Relaxed structures: FrLuS2

Films of FrLuS2 with (11-20) faces were cut to different thicknesses. Each has the bulk's composition, and bare surfaces. Indices refer to the conventional cell of the ordered crystal (P63/mmc). The in-plane lattice was held at the bulk's, and all atoms relaxed.

FrLuS2 (P63/mmc), relaxed in HSE06:
{"group": "P6_3/mmc", "cell": {"a": 4.036, "c": 16.285}, "sites": [["Fr", "2c", "1/3", "2/3", 0.25], ["Lu", "2a", 0, 0, 0], ["S", "4f", "1/3", "2/3", 0.5878]]}

The (11-20) surface of FrLuS2 (P63/mmc), 4.0 Å film, relaxed in HSE06:
16
Lattice="16.2899 0 0 0 6.9883 0 0 0 14.9843" pbc="T T F"
Fr 12.217 0.788 5.973
Fr 4.072 6.2 5.973
S 1.511 1.687 6.39
S 6.633 1.687 6.39
S 9.656 5.301 6.39
S 14.778 5.301 6.39
Lu 0 3.494 7.403
Lu 8.145 3.494 7.403
Lu 0 0 7.581
Lu 8.145 0 7.581
S 9.656 1.807 8.594
S 14.778 1.807 8.594
S 1.511 5.182 8.594
S 6.633 5.182 8.594
Fr 4.072 2.706 9.011
Fr 12.217 4.282 9.011

The (11-20) surface of FrLuS2 (P63/mmc), 4.0 Å film, relaxed in PBEsol:
16
Lattice="16.0728 0 0 0 6.8731 0 0 0 14.9843" pbc="T T F"
Fr 12.055 0.831 6.037
Fr 4.018 6.042 6.037
S 1.512 1.652 6.399
S 6.525 1.652 6.399
S 9.548 5.221 6.399
S 14.561 5.221 6.399
Lu 0 3.437 7.397
Lu 8.036 3.437 7.397
Lu 0 0 7.588
Lu 8.036 0 7.588
S 9.548 1.784 8.585
S 14.561 1.784 8.585
S 1.512 5.089 8.585
S 6.525 5.089 8.585
Fr 4.018 2.605 8.947
Fr 12.055 4.268 8.947

The (11-20) surface of FrLuS2 (P63/mmc), 4.0 Å film, relaxed in r2SCAN:
16
Lattice="16.3468 0 0 0 6.961 0 0 0 14.9843" pbc="T T F"
Fr 12.26 0.856 5.993
Fr 4.087 6.105 5.993
S 1.508 1.685 6.388
S 6.665 1.685 6.388
S 9.682 5.276 6.388
S 14.838 5.276 6.388
Lu 0 3.48 7.413
Lu 8.173 3.48 7.413
Lu 0 0 7.571
Lu 8.173 0 7.571
S 9.682 1.795 8.596
S 14.838 1.795 8.596
S 1.508 5.166 8.596
S 6.665 5.166 8.596
Fr 4.087 2.624 8.992
Fr 12.26 4.337 8.992

The (11-20) surface of FrLuS2 (P63/mmc), 6.0 Å film, relaxed in HSE06:
24
Lattice="16.2899 0 0 0 6.9883 0 0 0 16.9686" pbc="T T F"
Fr 12.217 0.695 5.73
Fr 4.072 6.293 5.73
S 1.32 1.364 6.429
S 6.825 1.364 6.429
S 9.465 5.624 6.429
S 14.97 5.624 6.429
Lu 0 3.494 6.821
Lu 8.145 3.494 6.821
Lu 0 0 8.484
Lu 8.145 0 8.484
S 9.718 2.242 8.484
S 14.717 2.242 8.484
Fr 4.072 2.325 8.484
S 1.573 4.747 8.484
S 6.572 4.747 8.484
Fr 12.217 4.663 8.484
Lu 0 3.494 10.147
Lu 8.145 3.494 10.147
S 1.32 1.364 10.54
S 6.825 1.364 10.54
S 9.465 5.624 10.54
S 14.97 5.624 10.54
Fr 12.217 0.695 11.239
Fr 4.072 6.293 11.239

The (11-20) surface of FrLuS2 (P63/mmc), 6.0 Å film, relaxed in PBEsol:
24
Lattice="16.0728 0 0 0 6.8731 0 0 0 16.9686" pbc="T T F"
Fr 12.055 0.769 5.865
Fr 4.018 6.104 5.865
S 1.313 1.322 6.464
S 6.723 1.322 6.464
S 9.35 5.551 6.464
S 14.76 5.551 6.464
Lu 0 3.437 6.84
Lu 8.036 3.437 6.84
Lu 0 0 8.484
Lu 8.036 0 8.484
S 9.608 2.21 8.484
S 14.501 2.21 8.484
Fr 4.018 2.257 8.484
Fr 12.055 4.616 8.484
S 1.572 4.663 8.484
S 6.464 4.663 8.484
Lu 0 3.437 10.129
Lu 8.036 3.437 10.129
S 1.313 1.322 10.504
S 6.723 1.322 10.504
S 9.35 5.551 10.504
S 14.76 5.551 10.504
Fr 12.055 0.769 11.104
Fr 4.018 6.104 11.104

The (11-20) surface of FrLuS2 (P63/mmc), 6.0 Å film, relaxed in r2SCAN:
24
Lattice="16.3468 0 0 0 6.961 0 0 0 16.9686" pbc="T T F"
Fr 12.26 0.789 5.803
Fr 4.087 6.172 5.803
S 1.317 1.356 6.439
S 6.857 1.356 6.439
S 9.49 5.605 6.439
S 15.03 5.605 6.439
Lu 0 3.48 6.831
Lu 8.173 3.48 6.831
Lu 0 0 8.484
Lu 8.173 0 8.484
S 9.752 2.232 8.484
S 14.768 2.232 8.484
Fr 4.087 2.282 8.484
S 1.579 4.729 8.484
S 6.595 4.729 8.484
Fr 12.26 4.679 8.484
Lu 0 3.48 10.138
Lu 8.173 3.48 10.138
S 1.317 1.356 10.53
S 6.857 1.356 10.53
S 9.49 5.605 10.53
S 15.03 5.605 10.53
Fr 12.26 0.789 11.166
Fr 4.087 6.172 11.166

The (11-20) surface of FrLuS2 (P63/mmc), 7.9 Å film, relaxed in HSE06:
32
Lattice="16.2899 0 0 0 6.9883 0 0 0 18.9529" pbc="T T F"
Fr 12.217 0.731 5.68
Fr 4.072 6.257 5.68
S 1.315 1.413 6.336
S 6.83 1.413 6.336
S 9.46 5.575 6.336
S 14.975 5.575 6.336
Lu 0 3.494 7.033
Lu 8.145 3.494 7.033
Lu 0 0 8.166
Lu 8.145 0 8.166
Fr 4.072 2.436 8.277
Fr 12.217 4.552 8.277
S 9.655 2.209 8.605
S 14.78 2.209 8.605
S 1.51 4.779 8.605
S 6.635 4.779 8.605
S 1.51 1.285 10.348
S 6.635 1.285 10.348
S 9.655 5.703 10.348
S 14.78 5.703 10.348
Fr 12.217 1.058 10.675
Fr 4.072 5.931 10.675
Lu 0 3.494 10.787
Lu 8.145 3.494 10.787
Lu 0 0 11.92
Lu 8.145 0 11.92
S 9.46 2.081 12.617
S 14.975 2.081 12.617
S 1.315 4.908 12.617
S 6.83 4.908 12.617
Fr 4.072 2.763 13.273
Fr 12.217 4.225 13.273

The (11-20) surface of FrLuS2 (P63/mmc), 7.9 Å film, relaxed in PBEsol:
32
Lattice="16.0728 0 0 0 6.8731 0 0 0 18.9529" pbc="T T F"
Fr 12.055 0.817 5.873
Fr 4.018 6.056 5.873
S 1.316 1.371 6.395
S 6.72 1.371 6.395
S 9.353 5.502 6.395
S 14.756 5.502 6.395
Lu 0 3.437 7.05
Lu 8.036 3.437 7.05
Lu 0 0 8.206
Lu 8.036 0 8.206
Fr 4.018 2.371 8.301
Fr 12.055 4.502 8.301
S 9.538 2.188 8.622
S 14.571 2.188 8.622
S 1.502 4.685 8.622
S 6.535 4.685 8.622
S 1.502 1.248 10.331
S 6.535 1.248 10.331
S 9.538 5.625 10.331
S 14.571 5.625 10.331
Fr 12.055 1.065 10.652
Lu 0 3.437 10.746
Lu 8.036 3.437 10.746
Fr 4.018 5.808 10.652
Lu 0 0 11.903
Lu 8.036 0 11.903
S 9.353 2.066 12.558
S 14.756 2.066 12.558
S 1.316 4.807 12.558
S 6.72 4.807 12.558
Fr 4.018 2.619 13.08
Fr 12.055 4.254 13.08

The (11-20) surface of FrLuS2 (P63/mmc), 7.9 Å film, relaxed in r2SCAN:
32
Lattice="16.3468 0 0 0 6.961 0 0 0 18.9529" pbc="T T F"
Fr 12.26 0.826 5.797
Fr 4.087 6.135 5.797
S 1.312 1.405 6.352
S 6.861 1.405 6.352
S 9.486 5.556 6.352
S 15.034 5.556 6.352
Lu 0 3.48 7.041
Lu 8.173 3.48 7.041
Lu 0 0 8.169
Lu 8.173 0 8.169
Fr 4.087 2.407 8.276
Fr 12.26 4.554 8.276
S 9.685 2.203 8.604
S 14.835 2.203 8.604
S 1.512 4.758 8.604
S 6.662 4.758 8.604
S 1.512 1.278 10.349
S 6.662 1.278 10.349
S 9.685 5.683 10.349
S 14.835 5.683 10.349
Fr 12.26 1.073 10.677
Fr 4.087 5.888 10.677
Lu 0 3.48 10.784
Lu 8.173 3.48 10.784
Lu 0 0 11.912
Lu 8.173 0 11.912
S 9.486 2.076 12.6
S 15.034 2.076 12.6
S 1.312 4.885 12.6
S 6.861 4.885 12.6
Fr 4.087 2.655 13.156
Fr 12.26 4.306 13.156

The (11-20) surface of FrLuS2 (P63/mmc), 9.9 Å film, relaxed in HSE06:
40
Lattice="16.2899 0 0 0 6.9883 0 0 0 20.9372" pbc="T T F"
Fr 12.217 0.686 5.585
Fr 4.072 6.303 5.585
S 1.336 1.377 6.377
S 6.809 1.377 6.377
S 9.481 5.611 6.377
S 14.954 5.611 6.377
Lu 0 3.494 6.885
Lu 8.145 3.494 6.885
Lu 0 0 8.349
Lu 8.145 0 8.349
Fr 4.072 2.352 8.334
Fr 12.217 4.637 8.334
S 9.661 2.27 8.514
S 14.774 2.27 8.514
S 1.516 4.718 8.514
S 6.629 4.718 8.514
Fr 12.217 1.046 10.469
S 1.379 1.178 10.469
S 6.766 1.178 10.469
Lu 0 3.494 10.469
Lu 8.145 3.494 10.469
S 9.524 5.81 10.469
S 14.911 5.81 10.469
Fr 4.072 5.943 10.469
S 9.661 2.27 12.423
S 14.774 2.27 12.423
S 1.516 4.718 12.423
S 6.629 4.718 12.423
Lu 0 0 12.588
Lu 8.145 0 12.588
Fr 4.072 2.352 12.603
Fr 12.217 4.637 12.603
Lu 0 3.494 14.052
Lu 8.145 3.494 14.052
S 1.336 1.377 14.56
S 6.809 1.377 14.56
S 9.481 5.611 14.56
S 14.954 5.611 14.56
Fr 12.217 0.686 15.352
Fr 4.072 6.303 15.352

The (11-20) surface of FrLuS2 (P63/mmc), 9.9 Å film, relaxed in PBEsol:
40
Lattice="16.0728 0 0 0 6.8731 0 0 0 20.9372" pbc="T T F"
Fr 12.055 0.782 5.802
Fr 4.018 6.091 5.802
S 1.333 1.338 6.45
S 6.703 1.338 6.45
S 9.37 5.535 6.45
S 14.74 5.535 6.45
Lu 0 3.437 6.928
Lu 8.036 3.437 6.928
Lu 0 0 8.384
Lu 8.036 0 8.384
Fr 4.018 2.295 8.384
Fr 12.055 4.578 8.384
S 9.546 2.237 8.546
S 14.563 2.237 8.546
S 1.51 4.636 8.546
S 6.526 4.636 8.546
Fr 12.055 1.038 10.469
S 1.375 1.15 10.469
S 6.662 1.15 10.469
Lu 0 3.437 10.469
Lu 8.036 3.437 10.469
S 9.411 5.723 10.469
S 14.698 5.723 10.469
Fr 4.018 5.835 10.469
S 9.546 2.237 12.391
S 14.563 2.237 12.391
S 1.51 4.636 12.391
S 6.526 4.636 12.391
Lu 0 0 12.553
Lu 8.036 0 12.553
Fr 4.018 2.295 12.553
Fr 12.055 4.578 12.553
Lu 0 3.437 14.009
Lu 8.036 3.437 14.009
S 1.333 1.338 14.487
S 6.703 1.338 14.487
S 9.37 5.535 14.487
S 14.74 5.535 14.487
Fr 12.055 0.782 15.135
Fr 4.018 6.091 15.135

The (11-20) surface of FrLuS2 (P63/mmc), 9.9 Å film, relaxed in r2SCAN:
40
Lattice="16.3468 0 0 0 6.961 0 0 0 20.9372" pbc="T T F"
Fr 12.26 0.8 5.715
Fr 4.087 6.161 5.715
S 1.335 1.369 6.401
S 6.838 1.369 6.401
S 9.508 5.592 6.401
S 15.012 5.592 6.401
Lu 0 3.48 6.9
Lu 8.173 3.48 6.9
Fr 4.087 2.327 8.348
Fr 12.26 4.634 8.348
Lu 0 0 8.355
Lu 8.173 0 8.355
S 9.69 2.262 8.521
S 14.83 2.262 8.521
S 1.517 4.699 8.521
S 6.657 4.699 8.521
Fr 12.26 1.045 10.469
S 1.377 1.174 10.469
S 6.796 1.174 10.469
Lu 0 3.48 10.469
Lu 8.173 3.48 10.469
S 9.551 5.787 10.469
S 14.969 5.787 10.469
Fr 4.087 5.916 10.469
S 9.69 2.262 12.416
S 14.83 2.262 12.416
S 1.517 4.699 12.416
S 6.657 4.699 12.416
Lu 0 0 12.583
Lu 8.173 0 12.583
Fr 4.087 2.327 12.589
Fr 12.26 4.634 12.589
Lu 0 3.48 14.038
Lu 8.173 3.48 14.038
S 1.335 1.369 14.536
S 6.838 1.369 14.536
S 9.508 5.592 14.536
S 15.012 5.592 14.536
Fr 12.26 0.8 15.223
Fr 4.087 6.161 15.223
